Relaxed structures: Zr3S4Te2

Biaxial strain was applied to Zr3S4Te2 in the (0001) plane. Positive strain is tensile. Indices refer to the conventional cell of the ordered crystal (P3m1). The atoms and the rest of the lattice relaxed, so that the only stress is the imposed one.

Zr3S4Te2 (P3m1), relaxed in HSE06+D3(BJ):
{"group": "P3m1", "cell": {"a": 3.7, "c": 17.871}, "sites": [["S", "1b", "1/3", "2/3", 0.0861], ["S", "1c", "2/3", "1/3", 0.2406], ["S", "1c", "2/3", "1/3", 0.5837], ["S", "1c", "2/3", "1/3", 0.928], ["Te", "1b", "1/3", "2/3", 0.4227], ["Te", "1b", "1/3", "2/3", 0.7662], ["Zr", "1a", 0, 0, 0.0073], ["Zr", "1a", 0, 0, 0.3152], ["Zr", "1a", 0, 0, 0.659]]}

Zr3S4Te2 (P3m1), -1% biaxial strain in the (0001) plane, relaxed in r2SCAN+D3(BJ):
{"group": "P3m1", "cell": {"a": 3.725, "c": 18.691}, "sites": [["S", "1b", "1/3", "2/3", 0.084], ["S", "1c", "2/3", "1/3", 0.2427], ["S", "1c", "2/3", "1/3", 0.5872], ["S", "1c", "2/3", "1/3", 0.932], ["Te", "1b", "1/3", "2/3", 0.4182], ["Te", "1b", "1/3", "2/3", 0.763], ["Zr", "1a", 0, 0, 0.0082], ["Zr", "1a", 0, 0, 0.3142], ["Zr", "1a", 0, 0, 0.6592]]}

Zr3S4Te2 (P3m1), -1% biaxial strain in the (0001) plane, relaxed in rVV10:
{"group": "P3m1", "cell": {"a": 3.758, "c": 18.7}, "sites": [["S", "1b", "1/3", "2/3", 0.0851], ["S", "1c", "2/3", "1/3", 0.2413], ["S", "1c", "2/3", "1/3", 0.5862], ["S", "1c", "2/3", "1/3", 0.9311], ["Te", "1b", "1/3", "2/3", 0.4195], ["Te", "1b", "1/3", "2/3", 0.7649], ["Zr", "1a", 0, 0, 0.0084], ["Zr", "1a", 0, 0, 0.3133], ["Zr", "1a", 0, 0, 0.659]]}

Zr3S4Te2 (P3m1), -1% biaxial strain in the (0001) plane, relaxed in HSE06+D3(BJ):
{"group": "P3m1", "cell": {"a": 3.663, "c": 17.941}, "sites": [["S", "1b", "1/3", "2/3", 0.0868], ["S", "1c", "2/3", "1/3", 0.2399], ["S", "1c", "2/3", "1/3", 0.5831], ["S", "1c", "2/3", "1/3", 0.9273], ["Te", "1b", "1/3", "2/3", 0.4231], ["Te", "1b", "1/3", "2/3", 0.7668], ["Zr", "1a", 0, 0, 0.0074], ["Zr", "1a", 0, 0, 0.3153], ["Zr", "1a", 0, 0, 0.6592]]}

Zr3S4Te2 (P3m1), -2% biaxial strain in the (0001) plane, relaxed in r2SCAN+D3(BJ):
{"group": "P3m1", "cell": {"a": 3.687, "c": 18.773}, "sites": [["S", "1b", "1/3", "2/3", 0.0847], ["S", "1c", "2/3", "1/3", 0.2421], ["S", "1c", "2/3", "1/3", 0.5864], ["S", "1c", "2/3", "1/3", 0.9315], ["Te", "1b", "1/3", "2/3", 0.4187], ["Te", "1b", "1/3", "2/3", 0.7634], ["Zr", "1a", 0, 0, 0.0083], ["Zr", "1a", 0, 0, 0.3144], ["Zr", "1a", 0, 0, 0.6593]]}

Zr3S4Te2 (P3m1), -2% biaxial strain in the (0001) plane, relaxed in rVV10:
{"group": "P3m1", "cell": {"a": 3.72, "c": 18.812}, "sites": [["S", "1b", "1/3", "2/3", 0.0857], ["S", "1c", "2/3", "1/3", 0.2406], ["S", "1c", "2/3", "1/3", 0.5854], ["S", "1c", "2/3", "1/3", 0.9307], ["Te", "1b", "1/3", "2/3", 0.42], ["Te", "1b", "1/3", "2/3", 0.7654], ["Zr", "1a", 0, 0, 0.0085], ["Zr", "1a", 0, 0, 0.3135], ["Zr", "1a", 0, 0, 0.659]]}

Zr3S4Te2 (P3m1), -2% biaxial strain in the (0001) plane, relaxed in HSE06+D3(BJ):
{"group": "P3m1", "cell": {"a": 3.626, "c": 18.019}, "sites": [["S", "1b", "1/3", "2/3", 0.0874], ["S", "1c", "2/3", "1/3", 0.2393], ["S", "1c", "2/3", "1/3", 0.5823], ["S", "1c", "2/3", "1/3", 0.9267], ["Te", "1b", "1/3", "2/3", 0.4238], ["Te", "1b", "1/3", "2/3", 0.7672], ["Zr", "1a", 0, 0, 0.0074], ["Zr", "1a", 0, 0, 0.3155], ["Zr", "1a", 0, 0, 0.6592]]}

Zr3S4Te2 (P3m1), -3% biaxial strain in the (0001) plane, relaxed in r2SCAN+D3(BJ):
{"group": "P3m1", "cell": {"a": 3.65, "c": 18.862}, "sites": [["S", "1b", "1/3", "2/3", 0.0853], ["S", "1c", "2/3", "1/3", 0.2414], ["S", "1c", "2/3", "1/3", 0.5856], ["S", "1c", "2/3", "1/3", 0.931], ["Te", "1b", "1/3", "2/3", 0.4194], ["Te", "1b", "1/3", "2/3", 0.764], ["Zr", "1a", 0, 0, 0.0084], ["Zr", "1a", 0, 0, 0.3145], ["Zr", "1a", 0, 0, 0.6593]]}

Zr3S4Te2 (P3m1), -3% biaxial strain in the (0001) plane, relaxed in rVV10:
{"group": "P3m1", "cell": {"a": 3.682, "c": 18.937}, "sites": [["S", "1b", "1/3", "2/3", 0.0863], ["S", "1c", "2/3", "1/3", 0.2397], ["S", "1c", "2/3", "1/3", 0.5847], ["S", "1c", "2/3", "1/3", 0.9304], ["Te", "1b", "1/3", "2/3", 0.4204], ["Te", "1b", "1/3", "2/3", 0.7661], ["Zr", "1a", 0, 0, 0.0087], ["Zr", "1a", 0, 0, 0.3133], ["Zr", "1a", 0, 0, 0.6592]]}

Zr3S4Te2 (P3m1), -3% biaxial strain in the (0001) plane, relaxed in HSE06+D3(BJ):
{"group": "P3m1", "cell": {"a": 3.589, "c": 18.096}, "sites": [["S", "1b", "1/3", "2/3", 0.0881], ["S", "1c", "2/3", "1/3", 0.2386], ["S", "1c", "2/3", "1/3", 0.5813], ["S", "1c", "2/3", "1/3", 0.9262], ["Te", "1b", "1/3", "2/3", 0.4246], ["Te", "1b", "1/3", "2/3", 0.7678], ["Zr", "1a", 0, 0, 0.0075], ["Zr", "1a", 0, 0, 0.3156], ["Zr", "1a", 0, 0, 0.6592]]}

Zr3S4Te2 (P3m1), -3% biaxial strain in the (0001) plane, other dimensions held, relaxed in r2SCAN+D3(BJ):
{"group": "P3m1", "cell": {"a": 3.65, "c": 18.605}, "sites": [["S", "1b", "1/3", "2/3", 0.0862], ["S", "1c", "2/3", "1/3", 0.2404], ["S", "1c", "2/3", "1/3", 0.5847], ["S", "1c", "2/3", "1/3", 0.93], ["Te", "1b", "1/3", "2/3", 0.4204], ["Te", "1b", "1/3", "2/3", 0.7651], ["Zr", "1a", 0, 0, 0.0083], ["Zr", "1a", 0, 0, 0.3143], ["Zr", "1a", 0, 0, 0.6593]]}

Zr3S4Te2 (P3m1), -3% biaxial strain in the (0001) plane, other dimensions held, relaxed in rVV10:
{"group": "P3m1", "cell": {"a": 3.682, "c": 18.595}, "sites": [["S", "1b", "1/3", "2/3", 0.0874], ["S", "1c", "2/3", "1/3", 0.2385], ["S", "1c", "2/3", "1/3", 0.5835], ["S", "1c", "2/3", "1/3", 0.9291], ["Te", "1b", "1/3", "2/3", 0.4218], ["Te", "1b", "1/3", "2/3", 0.7675], ["Zr", "1a", 0, 0, 0.0086], ["Zr", "1a", 0, 0, 0.3133], ["Zr", "1a", 0, 0, 0.6592]]}

Zr3S4Te2 (P3m1), -3% biaxial strain in the (0001) plane, other dimensions held, relaxed in HSE06+D3(BJ):
{"group": "P3m1", "cell": {"a": 3.589, "c": 17.869}, "sites": [["S", "1b", "1/3", "2/3", 0.0889], ["S", "1c", "2/3", "1/3", 0.2376], ["S", "1c", "2/3", "1/3", 0.5805], ["S", "1c", "2/3", "1/3", 0.9253], ["Te", "1b", "1/3", "2/3", 0.4254], ["Te", "1b", "1/3", "2/3", 0.7688], ["Zr", "1a", 0, 0, 0.0075], ["Zr", "1a", 0, 0, 0.3155], ["Zr", "1a", 0, 0, 0.6593]]}
